Relaxed crystal structures

LiRh2Bi (Fm-3m), relaxed in r2SCAN:
{"group": "Fm-3m", "cell": {"a": 6.291}, "sites": [["Li", "4a", 0, 0, 0], ["Rh", "8c", 0.25, 0.25, 0.25], ["Bi", "4b", 0.5, 0.5, 0.5]]}

Li3Rh (Fm-3m), relaxed in r2SCAN:
{"group": "Fm-3m", "cell": {"a": 5.977}, "sites": [["Rh", "4a", 0, 0, 0], ["Li", "4b", 0.5, 0.5, 0.5], ["Li", "8c", 0.25, 0.25, 0.25]]}

KLi2Rh (Fm-3m), relaxed in r2SCANh:
{"group": "Fm-3m", "cell": {"a": 6.723}, "sites": [["Rh", "4a", 0, 0, 0], ["K", "4b", 0.5, 0.5, 0.5], ["Li", "8c", 0.25, 0.25, 0.25]]}

K2LiRh (Fm-3m), relaxed in r2SCAN:
{"group": "Fm-3m", "cell": {"a": 7.71}, "sites": [["Rh", "4a", 0, 0, 0], ["Li", "4b", 0.5, 0.5, 0.5], ["K", "8c", 0.25, 0.25, 0.25]]}

Li2RhAg (Fm-3m), relaxed in r2SCAN:
{"group": "Fm-3m", "cell": {"a": 5.969}, "sites": [["Rh", "4a", 0, 0, 0], ["Ag", "4b", 0.5, 0.5, 0.5], ["Li", "8c", 0.25, 0.25, 0.25]]}

LiMg2Rh (Fm-3m), relaxed in r2SCAN:
{"group": "Fm-3m", "cell": {"a": 6.341}, "sites": [["Rh", "4a", 0, 0, 0], ["Li", "4b", 0.5, 0.5, 0.5], ["Mg", "8c", 0.25, 0.25, 0.25]]}

Li3Rh3Bi4 (Fm-3m), relaxed in r2SCAN:
{"group": "Fm-3m", "cell": {"a": 13.645}, "sites": [["Rh", "24e", 0.14, 0, 0], ["Bi", "32f", 0.1422, 0.1422, 0.1422], ["Li", "24d", 0, 0.25, 0.25]]}

LiSc2Rh (Fm-3m), relaxed in r2SCAN:
{"group": "Fm-3m", "cell": {"a": 6.543}, "sites": [["Rh", "4a", 0, 0, 0], ["Li", "4b", 0.5, 0.5, 0.5], ["Sc", "8c", 0.25, 0.25, 0.25]]}

LiRhGa2 (Fm-3m), relaxed in r2SCAN:
{"group": "Fm-3m", "cell": {"a": 6.007}, "sites": [["Rh", "4a", 0, 0, 0], ["Li", "4b", 0.5, 0.5, 0.5], ["Ga", "8c", 0.25, 0.25, 0.25]]}
